Relaxed structures from a DFT study of an O vacancy holding one H in amorphous InGaZnO4 of low density (4.75 g/cm³)

They can include metastable forms and reference structures, such as a clean host or a free molecule. Learned potentials proposed many of the starting structures, and made any amorphous part.

A periodic cell (Ga24HIn24O95Zn24, net moment 1 μB), relaxed in HSE06:
168
Lattice="13.9776 0 0 0 13.9776 0 0 0 13.9776" pbc="T T T"
Zn 8.637 12.61 0.027
O 1.837 1.57 0.226
In 0.528 4.415 0.223
O 13.274 10.246 0.189
O 12.758 3.076 0.302
O 10.566 12.601 0.334
O 13.118 0.371 0.375
Zn 3.527 0.513 0.455
O 2.327 5.716 0.503
O 10.678 5.327 0.66
Ga 10.639 7.729 0.833
O 10.246 9.579 0.784
Ga 8.855 5.545 0.896
O 8.777 7.376 0.883
O 7.582 11.453 1.133
In 11.655 11.001 1.187
In 5.249 7.442 1.335
In 8.347 9.43 1.448
Zn 10.78 3.587 1.493
O 6.294 9.162 1.468
Ga 12.807 1.728 1.642
In 0.888 12.131 1.629
Ga 2.03 7.018 1.735
O 3.376 8.307 1.666
O 0.306 7.663 1.797
O 4.707 0.764 1.913
O 4.27 11.406 1.879
O 5.756 3.649 2.023
Ga 6.024 10.958 2.006
O 2.283 13.543 2.094
O 0.268 4.723 2.248
Zn 1.764 1.405 2.304
O 1.417 10.274 2.276
O 12.946 12.372 2.287
O 11.35 7.298 2.491
Ga 3.188 9.997 2.493
O 2.861 2.975 2.564
O 8.664 4.857 2.629
Ga 4.647 2.383 2.794
O 11.502 2.417 2.787
O 0.037 1.664 2.96
Zn 3.988 13.208 2.954
In 13.078 6.272 3.104
O 5.539 6.417 3.106
O 12.047 10.003 3.123
Zn 6.799 4.741 3.24
Ga 1.784 4.252 3.314
O 2.373 6.104 3.316
Zn 0.067 9.276 3.374
O 8.935 9.582 3.452
O 6.231 10.911 3.862
Ga 12.64 11.606 3.925
In 10.773 8.614 4.043
Ga 4.018 6.035 4.155
In 9.944 5.071 4.275
O 3.555 9.879 4.26
O 12.031 4.957 4.412
O 5.107 2.153 4.526
In 13.005 2.677 4.549
O 13.448 7.739 4.566
Ga 7.706 10.198 4.658
O 0.101 10.895 4.726
O 11.266 12.457 4.71
O 0.822 3.771 4.793
O 4.145 13.089 4.829
O 3.543 4.466 4.947
O 9.846 6.976 4.997
Zn 6.301 7.12 5.141
O 6.615 5.142 5.177
In 4.685 11.209 5.364
O 4.432 7.102 5.545
Zn 5.18 3.69 5.631
O 9.117 3.733 5.59
Zn 3.325 8.575 5.634
Zn 4.91 0.633 5.705
O 7.263 8.685 5.676
O 8.271 11.647 5.662
Zn 11.812 13.904 5.677
Zn 10.153 11.408 5.836
O 13.276 1.008 5.874
O 10.447 9.474 6.01
Zn 1.984 4.477 6.105
O 6.789 0.527 6.252
O 11.877 3.143 6.383
Zn 12.295 5 6.452
Zn 0.43 10.467 6.47
In 13.959 7.536 6.584
In 8.985 7.998 6.583
O 1.676 8.694 6.585
Zn 10.011 2.457 6.683
Ga 7.351 12.83 6.724
In 7.668 4.448 6.902
O 0.254 5.523 6.963
O 5.844 11.832 7.035
O 10.66 0.654 7.139
O 4.061 9.824 7.061
O 5.87 3.517 7.496
O 13.14 9.187 7.505
O 8.43 6.205 7.599
O 4.428 1.327 7.659
O 10.656 11.765 7.673
In 12.592 1.692 7.822
O 2.591 4.425 7.922
O 1.423 11.086 7.974
In 6.779 1.458 8.111
O 11.616 5.832 8.075
Ga 2.553 9.547 8.131
In 11.227 9.791 8.137
O 8.487 2.816 8.196
Zn 3.991 3.206 8.252
Ga 9.937 13.329 8.322
O 8.125 13.483 8.271
Zn 4.924 11.035 8.39
Ga 0.877 4.554 8.522
O 9.902 8.213 8.502
O 0.249 2.809 8.656
Ga 9.937 6.35 8.675
O 13.42 0.132 9.022
O 11.254 2.799 9.186
Ga 4.117 0.76 9.391
O 1.584 8.657 9.419
Zn 0.042 9.855 9.383
O 2.646 13.647 9.381
Ga 2.143 11.918 9.497
O 3.569 10.744 9.599
In 1.117 1.176 9.681
Ga 9.519 3.265 9.689
In 12.072 4.598 9.822
O 12.275 10.54 9.761
O 0.025 5.387 9.891
O 5.868 0.817 9.96
O 3.117 2.225 10.047
O 9.844 5.085 9.993
O 10.582 13.456 10.001
In 12.503 12.588 10.123
O 0.691 11.599 10.531
O 8.939 2.406 11.19
Zn 2.067 8.173 11.17
Zn 9.695 0.507 11.353
Zn 0.94 5.571 11.555
O 2.717 6.473 11.637
O 1.103 1.031 11.706
O 11.815 4.209 11.858
In 6.418 0.462 12.055
O 11.405 1.009 12.236
In 2.719 2.404 12.229
O 12.668 12.457 12.187
O 1.336 3.892 12.412
O 0.937 9.083 12.384
In 0.276 11.078 12.502
O 8.326 13.69 12.49
H 3.976 0.783 12.809
O 4.118 3.862 12.824
Ga 11.56 2.709 12.856
Ga 8.467 2.968 12.922
Ga 3.488 5.604 13.046
Zn 11.819 5.731 13.025
O 6.772 2.28 13.074
O 13.797 6.109 13.132
Ga 0.735 0.344 13.334
O 11.655 7.634 13.325
Ga 11.766 13.557 13.319
O 7.86 4.624 13.645
O 1.274 12.564 13.598
O 5.144 6.101 13.812
In 13.639 8.179 13.759
O 9.987 2.688 13.888
In 5.848 3.985 13.955

A periodic cell (Ga24HIn24O95Zn24, charge -1), relaxed in r2SCAN:
168
Lattice="13.9776 0 0 0 13.9776 0 0 0 13.9776" pbc="T T T"
In 0.654 4.14 0.178
O 13.246 10.197 0.186
O 1.518 1.972 0.269
O 12.677 3.077 0.332
O 13.112 0.37 0.403
O 10.552 12.617 0.357
O 2.388 5.646 0.505
O 10.683 5.24 0.677
O 10.231 9.56 0.719
Ga 10.638 7.717 0.804
Ga 8.87 5.498 0.893
O 8.78 7.335 0.865
O 7.614 11.448 1.14
In 11.635 10.992 1.166
In 5.22 7.467 1.397
Zn 10.799 3.521 1.518
O 6.299 9.17 1.455
In 8.359 9.396 1.477
O 3.321 8.299 1.639
Ga 12.843 1.725 1.672
Ga 2.013 6.948 1.72
In 0.862 12.236 1.724
O 4.813 0.864 1.814
O 0.309 7.664 1.828
O 4.271 11.415 1.812
O 5.744 3.768 2.021
Ga 6.027 10.965 1.976
Zn 1.861 1.438 2.16
O 0.302 4.707 2.188
O 1.375 10.303 2.207
O 12.873 12.39 2.297
Ga 3.145 10.021 2.416
O 11.331 7.249 2.46
O 2.141 13.587 2.462
O 2.904 3.021 2.569
O 8.628 4.854 2.641
Zn 3.991 13.282 2.722
O 11.496 2.355 2.829
Ga 4.675 2.455 2.772
O 0.114 1.764 2.953
In 13.072 6.216 3.048
O 12.028 9.98 3.092
O 5.511 6.461 3.182
Ga 1.75 4.223 3.313
Zn 6.781 4.787 3.291
O 2.342 6.097 3.346
Zn 0.042 9.259 3.285
O 8.979 9.513 3.478
O 6.258 10.868 3.826
Ga 12.603 11.578 3.916
In 10.87 8.534 4.091
Ga 3.972 6.046 4.214
O 3.543 9.897 4.18
In 9.955 5.013 4.26
O 12.053 4.904 4.403
O 5.199 2.215 4.487
O 13.285 7.752 4.541
In 13.008 2.658 4.559
Ga 7.721 10.152 4.646
O 4.303 13.159 4.62
O 0.085 10.854 4.685
O 11.252 12.442 4.735
O 0.806 3.803 4.82
O 3.541 4.47 5.016
O 9.898 6.908 5.042
O 6.605 5.166 5.221
Zn 6.258 7.132 5.176
In 4.674 11.27 5.249
Zn 5.006 0.648 5.601
O 9.101 3.686 5.588
O 4.383 7.136 5.6
Zn 3.287 8.629 5.569
Zn 5.17 3.694 5.672
O 7.254 8.669 5.698
O 8.272 11.603 5.662
Zn 11.859 13.878 5.68
Zn 10.152 11.368 5.841
O 13.297 0.997 5.918
O 10.452 9.442 6.031
Zn 1.958 4.49 6.137
O 6.877 0.551 6.194
O 11.859 3.133 6.412
Zn 12.289 4.991 6.449
Zn 0.358 10.464 6.445
In 13.908 7.535 6.547
O 1.633 8.713 6.527
In 8.986 7.954 6.59
Zn 9.995 2.425 6.691
Ga 7.365 12.83 6.683
In 7.671 4.42 6.921
O 0.245 5.531 6.97
O 3.987 9.925 6.973
O 5.795 11.917 6.961
O 10.658 0.633 7.123
O 5.856 3.514 7.53
O 13.117 9.184 7.504
O 4.46 1.308 7.571
O 8.419 6.181 7.633
O 10.662 11.746 7.67
In 12.565 1.686 7.865
O 2.568 4.424 7.952
O 1.318 11.099 7.965
In 6.775 1.418 8.095
O 11.611 5.784 8.083
Ga 2.506 9.591 8.07
O 8.481 2.784 8.226
Zn 3.974 3.188 8.248
In 11.208 9.769 8.161
Zn 4.822 11.171 8.295
Ga 9.94 13.312 8.307
O 8.121 13.434 8.266
O 9.898 8.175 8.529
Ga 0.862 4.62 8.572
Ga 9.94 6.309 8.697
O 0.157 2.898 8.762
O 13.442 0.162 9.069
O 11.209 2.74 9.248
Ga 4.102 0.711 9.293
O 2.583 13.674 9.265
O 1.569 8.678 9.375
Zn 0.021 9.856 9.392
O 3.519 10.799 9.528
Ga 2.069 11.96 9.464
In 1.122 1.255 9.732
Ga 9.482 3.237 9.754
In 12.091 4.54 9.843
O 12.266 10.531 9.781
O 5.85 0.598 9.869
O 13.973 5.497 9.913
O 3.168 2.221 9.969
O 9.837 5.053 10.025
O 10.607 13.465 9.974
In 12.526 12.59 10.154
O 0.673 11.621 10.566
Zn 2.037 8.23 11.131
Zn 9.72 0.501 11.331
O 8.865 2.365 11.25
Zn 0.931 5.635 11.582
O 2.706 6.56 11.629
O 1.257 0.958 11.739
O 11.813 4.165 11.882
In 6.364 13.756 11.859
O 11.428 0.991 12.213
In 2.818 2.45 12.237
O 1.368 3.891 12.224
O 12.614 12.403 12.222
O 0.947 9.115 12.386
O 8.399 13.556 12.383
In 0.298 11.129 12.578
O 4.194 4.011 12.717
H 3.965 1.183 12.911
Ga 11.5 2.679 12.883
Ga 8.379 2.823 13.018
Ga 3.514 5.707 13.017
Zn 11.907 5.64 13.108
O 13.862 6.03 13.223
O 11.677 7.556 13.318
Ga 11.77 13.56 13.342
Ga 0.787 0.468 13.42
O 6.666 2.208 13.357
O 7.892 4.586 13.607
In 13.659 8.143 13.749
O 1.252 12.658 13.686
O 5.177 6.224 13.786
O 9.938 2.575 13.941
Zn 5.263 0.959 13.973
In 5.855 4.138 13.951
Zn 8.651 12.559 13.961

A periodic cell (Ga24HIn24O95Zn24, charge -1), relaxed in HSE06:
168
Lattice="13.9776 0 0 0 13.9776 0 0 0 13.9776" pbc="T T T"
In 0.648 4.157 0.174
O 13.226 10.183 0.155
O 1.519 1.971 0.273
O 12.68 3.079 0.318
O 10.57 12.596 0.348
O 13.117 0.382 0.404
O 2.379 5.661 0.491
O 10.69 5.237 0.697
O 10.226 9.565 0.731
Ga 10.645 7.728 0.802
Ga 8.883 5.503 0.902
O 8.796 7.338 0.865
O 7.597 11.427 1.116
In 11.647 10.977 1.163
In 5.202 7.466 1.393
O 6.295 9.154 1.433
In 8.347 9.39 1.448
Zn 10.779 3.502 1.527
Ga 12.858 1.744 1.666
Ga 2.005 6.945 1.72
O 3.319 8.296 1.671
In 0.874 12.237 1.734
O 4.814 0.872 1.808
O 0.307 7.658 1.801
O 4.269 11.4 1.811
O 5.746 3.771 2.011
Ga 6.02 10.943 1.965
Zn 1.87 1.441 2.161
O 0.297 4.728 2.179
O 1.372 10.309 2.216
O 12.887 12.36 2.287
Ga 3.138 10.022 2.431
O 11.344 7.278 2.46
O 2.141 13.586 2.462
O 2.909 3.022 2.594
O 8.648 4.855 2.651
Zn 3.993 13.284 2.719
O 11.516 2.35 2.832
Ga 4.683 2.461 2.768
O 0.124 1.792 2.947
In 13.065 6.227 3.055
O 12.013 9.979 3.102
O 5.51 6.452 3.161
Ga 1.734 4.222 3.301
Zn 6.79 4.787 3.282
O 2.355 6.077 3.329
Zn 0.041 9.258 3.3
O 8.938 9.518 3.449
O 6.236 10.847 3.816
Ga 12.6 11.576 3.914
In 10.799 8.559 4.051
Ga 3.98 6.038 4.197
O 3.517 9.934 4.201
In 9.943 5.031 4.287
O 12.027 4.935 4.405
O 5.214 2.226 4.478
O 13.38 7.725 4.531
In 13.029 2.638 4.567
Ga 7.703 10.156 4.64
O 4.307 13.161 4.621
O 0.069 10.859 4.699
O 11.254 12.441 4.73
O 0.799 3.817 4.815
O 3.556 4.484 5.033
O 9.859 6.936 5.016
O 6.62 5.168 5.22
Zn 6.259 7.131 5.185
In 4.675 11.282 5.249
Zn 5 0.663 5.591
O 9.124 3.725 5.643
O 4.384 7.148 5.563
Zn 3.298 8.644 5.578
O 8.261 11.621 5.625
Zn 5.183 3.7 5.67
O 7.266 8.672 5.697
Zn 11.815 13.889 5.686
Zn 10.138 11.371 5.829
O 13.286 0.979 5.909
O 10.444 9.442 6.006
Zn 1.966 4.489 6.131
O 6.859 0.546 6.213
O 11.892 3.121 6.405
Zn 12.292 4.984 6.455
In 13.941 7.54 6.535
Zn 0.382 10.464 6.452
In 8.989 7.965 6.588
O 1.65 8.714 6.551
Zn 10.021 2.457 6.748
Ga 7.362 12.826 6.68
In 7.663 4.436 6.939
O 0.23 5.543 6.982
O 4.001 9.91 6.994
O 5.807 11.889 6.95
O 10.666 0.636 7.149
O 5.861 3.525 7.535
O 13.12 9.168 7.491
O 4.447 1.333 7.575
O 8.405 6.202 7.633
O 10.638 11.729 7.661
In 12.588 1.675 7.858
O 2.553 4.428 7.955
O 1.342 11.096 7.979
In 6.76 1.425 8.091
O 11.575 5.772 8.09
Ga 2.523 9.586 8.088
In 11.221 9.771 8.143
O 8.456 2.789 8.246
Zn 3.971 3.209 8.279
Zn 4.867 11.12 8.304
Ga 9.941 13.299 8.314
O 8.129 13.424 8.25
O 9.903 8.189 8.513
Ga 0.843 4.591 8.56
O 0.196 2.848 8.728
Ga 9.918 6.323 8.703
O 13.433 0.158 9.088
O 11.19 2.77 9.208
Ga 4.097 0.716 9.285
O 2.587 13.667 9.283
O 1.589 8.688 9.396
Zn 0.036 9.866 9.383
O 3.548 10.802 9.544
Ga 2.093 11.947 9.483
In 1.124 1.23 9.742
O 12.275 10.545 9.749
O 5.847 0.572 9.84
Ga 9.466 3.243 9.763
In 12.047 4.558 9.848
O 13.949 5.434 9.914
O 3.173 2.214 9.982
O 9.802 5.064 10.026
O 10.605 13.449 9.979
In 12.519 12.586 10.162
O 0.693 11.604 10.578
Zn 2.072 8.255 11.156
Zn 9.702 0.478 11.344
O 8.871 2.37 11.263
Zn 0.932 5.623 11.569
O 2.705 6.558 11.623
O 1.253 0.979 11.747
In 6.343 13.694 11.828
O 11.775 4.16 11.877
O 11.394 0.984 12.243
In 2.828 2.452 12.239
O 12.639 12.417 12.217
O 1.403 3.903 12.252
O 0.969 9.119 12.414
O 8.372 13.494 12.351
In 0.308 11.127 12.585
O 4.207 4.011 12.721
H 3.963 1.17 12.887
Ga 11.483 2.678 12.889
Ga 8.372 2.847 13.018
Ga 3.507 5.697 13.007
Zn 11.897 5.633 13.116
O 13.851 6.025 13.203
O 11.682 7.557 13.321
Ga 11.787 13.554 13.35
Ga 0.796 0.471 13.425
O 6.67 2.236 13.374
O 7.892 4.606 13.618
In 13.661 8.135 13.737
O 1.241 12.656 13.697
O 5.161 6.231 13.787
O 9.923 2.586 13.945
Zn 8.671 12.53 13.946
Zn 5.284 0.977 13.97
In 5.859 4.158 13.951

A periodic cell (Ga24HIn24O95Zn24, charge +1), relaxed in r2SCAN:
168
Lattice="13.9776 0 0 0 13.9776 0 0 0 13.9776" pbc="T T T"
O 2.297 1.215 0.026
In 5.862 4.063 0.004
Zn 8.662 12.616 0.053
In 0.48 4.451 0.198
O 13.376 10.335 0.242
O 13.269 0.33 0.279
O 12.758 3.037 0.255
O 10.581 12.646 0.324
Zn 3.734 13.849 0.421
O 2.311 5.715 0.504
O 10.722 5.341 0.646
O 10.264 9.595 0.733
Ga 10.641 7.735 0.823
Ga 8.885 5.541 0.879
O 8.783 7.381 0.865
In 11.644 11.026 1.184
O 7.626 11.479 1.2
In 5.27 7.476 1.312
Zn 10.925 3.604 1.454
O 6.315 9.19 1.496
In 8.38 9.431 1.473
In 0.808 11.966 1.454
Ga 12.885 1.661 1.565
O 3.364 8.3 1.612
Ga 2.005 7.036 1.707
O 0.278 7.684 1.785
O 4.262 11.362 1.896
H 5.621 0.685 2
Zn 1.845 1.333 2.006
Ga 6.045 10.977 2.023
O 2.294 13.403 1.956
O 5.71 3.765 2.076
O 4.685 0.811 2.204
O 0.189 4.725 2.223
O 12.946 12.441 2.254
O 2.784 2.999 2.406
O 1.434 10.249 2.372
O 11.315 7.311 2.494
Ga 3.203 9.927 2.517
O 8.637 4.914 2.623
O 11.584 2.355 2.731
O 0.192 1.704 2.812
Ga 4.518 2.641 2.885
In 13.062 6.316 3.087
O 5.511 6.507 3.131
O 12.068 10.046 3.109
Zn 3.694 12.929 3.082
Ga 1.709 4.247 3.243
Zn 6.802 4.849 3.265
O 2.285 6.128 3.309
Zn 0.052 9.313 3.438
O 9.001 9.579 3.473
O 6.284 10.955 3.878
Ga 12.637 11.679 3.898
Ga 3.957 6.076 4.104
In 10.869 8.624 4.108
In 9.959 5.113 4.24
O 3.654 9.753 4.261
In 13.008 2.662 4.443
O 12.055 4.942 4.363
O 5.143 2.248 4.535
O 13.308 7.809 4.597
O 11.201 12.487 4.638
Ga 7.763 10.204 4.651
O 0.08 10.963 4.728
O 0.827 3.731 4.754
O 3.548 4.412 4.757
O 4.184 12.97 4.851
Zn 5.246 0.492 5.126
O 9.904 6.99 5.052
Zn 6.223 7.19 5.139
O 6.588 5.223 5.189
In 4.768 11.063 5.417
O 9.081 3.746 5.519
O 4.355 7.028 5.59
Zn 11.716 13.95 5.601
Zn 5.134 3.805 5.66
Zn 3.258 8.514 5.679
O 7.231 8.716 5.676
O 8.301 11.633 5.702
O 13.226 0.997 5.771
Zn 10.194 11.446 5.853
Zn 2.034 4.404 6.029
O 6.859 0.472 6.091
O 10.437 9.519 6.05
O 11.866 3.166 6.322
Zn 12.368 5.002 6.39
Zn 0.354 10.506 6.468
Zn 10.014 2.535 6.643
In 13.899 7.549 6.638
In 8.965 8.015 6.599
O 1.608 8.749 6.561
Ga 7.358 12.796 6.74
In 7.679 4.511 6.866
O 0.349 5.528 6.894
O 10.587 0.694 7.089
O 4.06 9.793 7.086
O 5.873 11.798 7.077
O 5.87 3.491 7.411
O 13.108 9.242 7.531
O 8.47 6.216 7.623
In 12.546 1.704 7.741
O 10.62 11.846 7.708
O 2.679 4.275 7.813
In 6.935 1.527 7.903
O 1.418 11.167 7.889
O 11.718 5.853 8.017
Ga 2.505 9.618 8.117
O 8.539 2.894 8.177
In 11.18 9.834 8.165
Ga 9.894 13.421 8.339
O 8.055 13.604 8.271
Zn 4.849 11.121 8.412
Zn 4.098 3.126 8.458
Ga 0.979 4.564 8.456
O 9.922 8.206 8.513
O 0.123 2.913 8.614
Ga 10.027 6.347 8.647
O 5.069 1.331 8.682
O 13.342 0.171 8.97
O 11.246 2.763 9.176
O 2.571 13.775 9.277
O 1.528 8.701 9.381
Zn 13.964 9.897 9.384
Ga 2.068 12.046 9.405
In 1.019 1.281 9.635
O 3.481 10.847 9.581
Ga 9.551 3.282 9.734
In 12.19 4.536 9.746
O 0.132 5.412 9.834
O 12.214 10.57 9.801
Ga 3.967 0.785 9.998
O 2.907 2.396 9.98
O 9.956 5.093 9.973
In 12.408 12.646 10.092
O 10.445 13.505 10.055
O 0.615 11.668 10.426
Zn 1.987 8.102 11.095
O 8.877 2.434 11.215
Zn 9.478 0.479 11.448
Zn 0.973 5.495 11.532
O 2.712 6.463 11.617
O 4.394 0.815 11.746
O 1.049 1.082 11.655
O 11.884 4.191 11.815
O 11.291 0.984 12.233
In 2.831 2.383 12.21
O 12.634 12.439 12.153
O 0.831 9.052 12.269
In 0.227 11.047 12.373
O 1.391 3.853 12.468
O 8.074 13.702 12.604
Ga 11.538 2.697 12.801
O 4.168 3.901 12.805
Ga 8.441 2.941 12.98
Ga 3.476 5.609 13.042
Zn 11.815 5.74 12.953
In 6.049 0.287 13.084
O 13.797 6.12 13.067
Ga 0.887 0.228 13.208
O 11.654 7.642 13.306
Ga 11.804 13.575 13.295
O 6.791 2.248 13.398
O 1.376 12.44 13.465
O 7.878 4.658 13.61
In 13.629 8.189 13.743
O 5.138 6.14 13.796
O 10.006 2.724 13.895

A periodic cell (Ga24HIn24O95Zn24, charge +1), relaxed in HSE06:
168
Lattice="13.9776 0 0 0 13.9776 0 0 0 13.9776" pbc="T T T"
O 2.298 1.203 0.022
Zn 8.67 12.598 0.051
In 0.47 4.478 0.197
O 13.355 10.317 0.222
O 13.264 0.345 0.281
O 12.754 3.047 0.251
O 10.594 12.621 0.316
Zn 3.723 13.824 0.396
O 2.303 5.734 0.48
O 10.722 5.34 0.659
O 10.253 9.597 0.747
Ga 10.644 7.742 0.82
Ga 8.892 5.543 0.887
O 8.792 7.38 0.865
In 11.652 11.008 1.179
O 7.604 11.458 1.181
In 5.248 7.469 1.304
In 8.361 9.424 1.441
Zn 10.914 3.59 1.464
O 6.304 9.172 1.461
In 0.814 11.974 1.473
Ga 12.898 1.682 1.562
Ga 1.997 7.029 1.705
O 0.273 7.661 1.748
O 3.361 8.293 1.654
H 5.61 0.68 1.939
O 4.255 11.345 1.889
Zn 1.869 1.329 2.01
O 5.722 3.758 2.046
Ga 6.033 10.951 2.011
O 2.295 13.395 1.965
O 4.695 0.808 2.209
O 0.192 4.744 2.216
O 12.948 12.414 2.247
O 2.798 2.998 2.427
O 1.418 10.247 2.363
O 11.331 7.343 2.49
Ga 3.184 9.931 2.529
O 8.657 4.911 2.632
O 11.611 2.355 2.744
O 0.209 1.717 2.799
Ga 4.54 2.637 2.863
In 13.058 6.326 3.092
O 5.51 6.487 3.104
O 12.045 10.049 3.123
Zn 3.72 12.928 3.067
Ga 1.7 4.242 3.236
Zn 6.81 4.841 3.249
O 2.304 6.103 3.287
O 8.947 9.59 3.443
Zn 0.045 9.326 3.461
O 6.242 10.923 3.869
Ga 12.621 11.682 3.898
Ga 3.965 6.067 4.09
In 10.787 8.651 4.06
In 9.948 5.129 4.266
O 3.595 9.829 4.287
O 12.028 4.989 4.372
O 5.167 2.27 4.513
In 13.039 2.618 4.454
O 13.421 7.779 4.585
Ga 7.729 10.207 4.646
O 11.193 12.49 4.638
O 0.059 10.975 4.739
O 0.822 3.734 4.75
O 3.555 4.427 4.783
O 4.196 12.995 4.844
O 9.849 7.021 5.012
Zn 5.259 0.52 5.114
Zn 6.234 7.182 5.142
O 6.608 5.222 5.182
In 4.751 11.1 5.428
O 4.362 7.053 5.548
O 9.116 3.787 5.581
Zn 11.667 13.956 5.619
Zn 5.151 3.812 5.654
Zn 3.282 8.542 5.679
O 7.24 8.718 5.679
O 8.27 11.656 5.664
O 13.219 0.957 5.765
Zn 10.159 11.446 5.835
Zn 2.039 4.4 6.03
O 10.426 9.52 6.021
O 6.848 0.483 6.115
O 11.915 3.145 6.308
Zn 12.374 4.994 6.392
Zn 0.387 10.512 6.471
In 13.947 7.555 6.618
In 8.967 8.025 6.594
O 1.637 8.755 6.583
Zn 10.056 2.579 6.717
Ga 7.352 12.804 6.741
In 7.673 4.524 6.88
O 0.336 5.536 6.913
O 10.598 0.699 7.123
O 4.077 9.799 7.098
O 5.873 11.802 7.079
O 5.878 3.501 7.411
O 13.116 9.226 7.508
O 8.452 6.238 7.622
In 12.579 1.684 7.733
O 10.571 11.826 7.694
O 2.669 4.274 7.823
In 6.933 1.536 7.912
O 1.437 11.161 7.913
O 11.674 5.829 8.021
Ga 2.527 9.615 8.135
In 11.194 9.837 8.135
O 8.516 2.903 8.199
Ga 9.892 13.408 8.348
O 8.058 13.61 8.265
Ga 0.961 4.527 8.448
Zn 4.899 11.072 8.433
Zn 4.1 3.148 8.49
O 9.93 8.221 8.492
O 0.179 2.843 8.564
O 5.091 1.364 8.727
Ga 10.002 6.361 8.651
O 13.339 0.164 8.995
O 11.227 2.803 9.122
O 2.589 13.76 9.305
O 1.548 8.704 9.392
Zn 0.006 9.909 9.363
Ga 2.097 12.028 9.435
In 1.032 1.251 9.647
O 3.512 10.836 9.596
Ga 9.537 3.296 9.742
In 12.14 4.56 9.752
O 0.105 5.333 9.838
O 12.228 10.593 9.752
Ga 3.975 0.792 10.016
O 2.908 2.386 10.002
O 9.917 5.11 9.981
In 12.407 12.644 10.107
O 10.446 13.486 10.061
O 0.644 11.644 10.451
Zn 2.011 8.121 11.113
O 8.89 2.44 11.224
Zn 9.472 0.47 11.454
Zn 0.971 5.468 11.523
O 2.704 6.451 11.602
O 1.049 1.081 11.662
O 4.392 0.805 11.762
O 11.837 4.183 11.807
In 2.83 2.38 12.221
O 12.658 12.449 12.153
O 11.274 0.979 12.26
O 0.854 9.054 12.298
In 0.239 11.043 12.39
O 1.403 3.849 12.5
O 8.063 13.686 12.606
Ga 11.525 2.695 12.811
O 4.171 3.899 12.8
Ga 8.44 2.955 12.98
Ga 3.471 5.603 13.027
Zn 11.795 5.735 12.957
O 13.778 6.11 13.043
In 6.06 0.297 13.086
Ga 0.881 0.228 13.213
O 11.654 7.645 13.307
Ga 11.812 13.567 13.301
O 6.792 2.261 13.378
O 1.361 12.441 13.487
O 7.878 4.665 13.62
In 13.626 8.178 13.729
O 5.126 6.145 13.787
O 9.995 2.728 13.903
In 5.863 4.071 13.962
